Relaxed point defects in Ca2PtSi3 (Fmmm)

Each is one defect in a periodic cell, named by the atoms that it adds and removes. Nearby atoms may have rearranged, and its site needn't be the most stable one. Unless it was free, the lattice is the bulk crystal's, which may come from another functional.

One Ca vacancy (Ca19Pt10Si30), relaxed in r2SCAN:
59
Lattice="-8.1544 4.3313 7.0565 -8.1544 4.3313 -7.0565 4.0772 -12.9938 -28.2261" pbc="T T T"
Si -2.036 -8.671 -29.406
Ca -8.151 -6.466 -28.226
Ca -4.076 -6.547 -28.226
Si -10.206 -4.347 -27.056
Si -2.036 -8.671 -27.046
Pt -8.17 -4.343 -25.867
Ca 2.057 -10.828 -24.723
Ca -6.098 -6.496 -24.673
Pt -0.015 -8.674 -23.529
Si -8.134 -4.326 -23.513
Si -2.052 -8.678 -22.34
Si -6.091 -4.336 -22.34
Ca -8.159 -2.126 -21.17
Si 2.026 -8.671 -19.988
Si -6.091 -4.336 -19.999
Si -8.134 -4.326 -18.826
Pt -4.079 -4.292 -18.782
Ca -2.058 -6.502 -17.667
Ca -10.213 -2.171 -17.616
Ca -6.114 -2.168 -17.642
Pt -12.233 0.04 -16.5
Si -8.176 -0.007 -16.45
Si -4.081 -4.349 -16.446
Si -6.128 -4.34 -15.294
Si -2.036 -4.348 -15.294
Si -10.222 -0.012 -15.283
Ca -8.18 -2.223 -14.113
Ca -4.085 -2.143 -14.113
Si -2.036 -4.348 -12.932
Si -10.222 -0.012 -12.943
Si -6.117 -0.011 -12.935
Si -4.081 -4.349 -11.78
Si -8.176 -0.007 -11.776
Pt 0.003 -4.342 -11.747
Ca -6.114 -2.168 -10.584
Ca -2.046 -2.177 -10.579
Ca -10.201 2.154 -10.591
Pt -8.151 -0.011 -9.423
Si -4.074 0.005 -9.414
Si -6.111 -0.004 -8.236
Si -14.271 4.321 -8.234
Ca -4.075 -2.216 -7.057
Ca -8.156 2.099 -7.057
Si -6.111 -0.004 -5.877
Si -10.184 4.31 -5.886
Si -4.074 0.005 -4.699
Pt -12.225 4.32 -4.706
Si -8.157 4.325 -4.72
Ca -6.111 2.161 -3.521
Ca -14.265 6.492 -3.536
Pt -4.07 -0.011 -2.351
Pt -8.151 4.323 -2.369
Si -2.03 -0.021 -1.171
Si -10.188 4.333 -1.182
Ca -4.05 2.11 0
Ca -8.152 2.207 0
Si -10.188 4.333 1.182
Pt -8.151 4.323 2.369
Si -8.157 4.325 4.72

One Pt vacancy (Ca20Pt9Si30), relaxed in r2SCAN:
59
Lattice="-8.1544 4.3313 7.0565 -8.1544 4.3313 -7.0565 4.0772 -12.9938 -28.2261" pbc="T T T"
Si -1.986 -8.662 -29.371
Ca -4.076 -6.574 -28.235
Ca -8.158 -6.465 -28.224
Si -10.199 -4.335 -27.061
Si -2.019 -8.662 -27.035
Pt -8.164 -4.331 -25.862
Ca 2.047 -10.862 -24.694
Ca -6.115 -6.497 -24.694
Pt 0.012 -8.662 -23.522
Si -8.14 -4.333 -23.51
Si -2.027 -8.658 -22.353
Si -6.096 -4.33 -22.351
Ca -4.076 -6.469 -21.169
Ca -8.153 -2.134 -21.167
Si 2.035 -8.673 -19.986
Si -6.11 -4.336 -19.991
Pt -4.073 -4.354 -18.81
Si -8.137 -4.336 -18.802
Ca -2.042 -6.527 -17.642
Ca -10.185 -2.158 -17.638
Ca -6.116 -2.166 -17.642
Si -4.079 -4.374 -16.465
Pt -12.221 0.007 -16.479
Si -8.153 0.042 -16.465
Si -2.04 -4.354 -15.293
Si -6.109 -4.35 -15.288
Si -10.192 0.023 -15.293
Ca -8.152 -2.206 -14.117
Ca -4.08 -2.125 -14.117
Si -2.039 -4.335 -12.94
Si -10.193 0.004 -12.94
Si -6.112 0.01 -12.93
Si -4.071 -4.328 -11.767
Pt -0.004 -4.309 -11.753
Si -8.16 -0.003 -11.767
Ca -6.116 -2.166 -10.585
Ca -2.035 -2.136 -10.585
Ca -10.201 2.158 -10.581
Pt -8.165 -0.007 -9.423
Si -4.092 0.002 -9.397
Si -6.136 -0.002 -8.238
Si -14.278 4.35 -8.231
Ca -4.079 -2.198 -7.054
Ca -8.156 2.138 -7.056
Si -6.121 0.005 -5.878
Si -10.188 4.335 -5.891
Si -4.095 0.005 -4.689
Pt -12.222 4.331 -4.693
Si -8.154 4.331 -4.749
Ca -6.124 2.2 -3.524
Ca -14.271 6.497 -3.524
Pt -4.089 -0.001 -2.352
Si -2.051 -0.005 -1.184
Si -10.246 4.33 -1.145
Ca -4.073 2.134 0.002
Ca -8.156 2.243 -0.009
Si -10.213 4.331 1.191
Pt -8.154 4.331 2.347
Si -8.154 4.331 4.697

One Si vacancy (Ca20Pt10Si29), relaxed in r2SCAN:
59
Lattice="-8.1544 4.3313 7.0565 -8.1544 4.3313 -7.0565 4.0772 -12.9938 -28.2261" pbc="T T T"
Si -1.993 -8.655 -29.398
Ca -4.083 -6.573 -28.247
Ca -8.138 -6.485 -28.23
Si -2.03 -8.656 -27.053
Si -10.135 -4.33 -27.074
Pt -8.149 -4.325 -25.848
Ca 2.031 -10.854 -24.698
Ca -6.106 -6.509 -24.699
Pt -0.001 -8.663 -23.528
Si -8.122 -4.332 -23.494
Si -2.034 -8.656 -22.346
Si -6.093 -4.323 -22.338
Ca -4.075 -6.456 -21.176
Ca -8.156 -2.133 -21.157
Si 2.03 -8.683 -19.998
Si -6.116 -4.324 -19.977
Pt -4.066 -4.372 -18.813
Si -8.153 -4.332 -18.813
Ca -2.028 -6.515 -17.643
Ca -10.19 -2.156 -17.645
Ca -6.115 -2.166 -17.643
Si -4.084 -4.386 -16.466
Pt -12.217 0.003 -16.471
Si -8.146 0.054 -16.466
Si -6.125 -4.354 -15.294
Si -2.047 -4.37 -15.29
Si -10.184 0.038 -15.29
Ca -8.134 -2.181 -14.132
Ca -4.097 -2.151 -14.132
Si -2.05 -4.349 -12.936
Si -10.181 0.017 -12.936
Si -6.106 0.019 -12.941
Si -4.087 -4.333 -11.762
Pt -0.01 -4.292 -11.756
Si -8.144 0.001 -11.762
Ca -6.115 -2.166 -10.579
Ca -2.048 -2.148 -10.586
Ca -10.195 2.156 -10.588
Pt -8.168 -0.004 -9.414
Si -4.108 -0.001 -9.381
Si -6.137 -0.009 -8.225
Si -14.26 4.353 -8.237
Ca -8.156 2.123 -7.063
Ca -4.074 -2.199 -7.044
Si -6.115 -0.008 -5.864
Si -10.25 4.329 -5.905
Pt -8.154 4.331 -4.911
Si -4.078 0 -4.7
Pt -12.236 4.324 -4.679
Ca -6.107 2.19 -3.528
Ca -14.279 6.509 -3.529
Pt -4.075 0 -2.359
Si -2.042 -0.007 -1.177
Si -10.238 4.323 -1.172
Ca -8.148 2.241 -0.021
Ca -4.092 2.153 -0.004
Si -10.2 4.324 1.173
Pt -8.154 4.331 2.345
Si -8.154 4.331 4.702
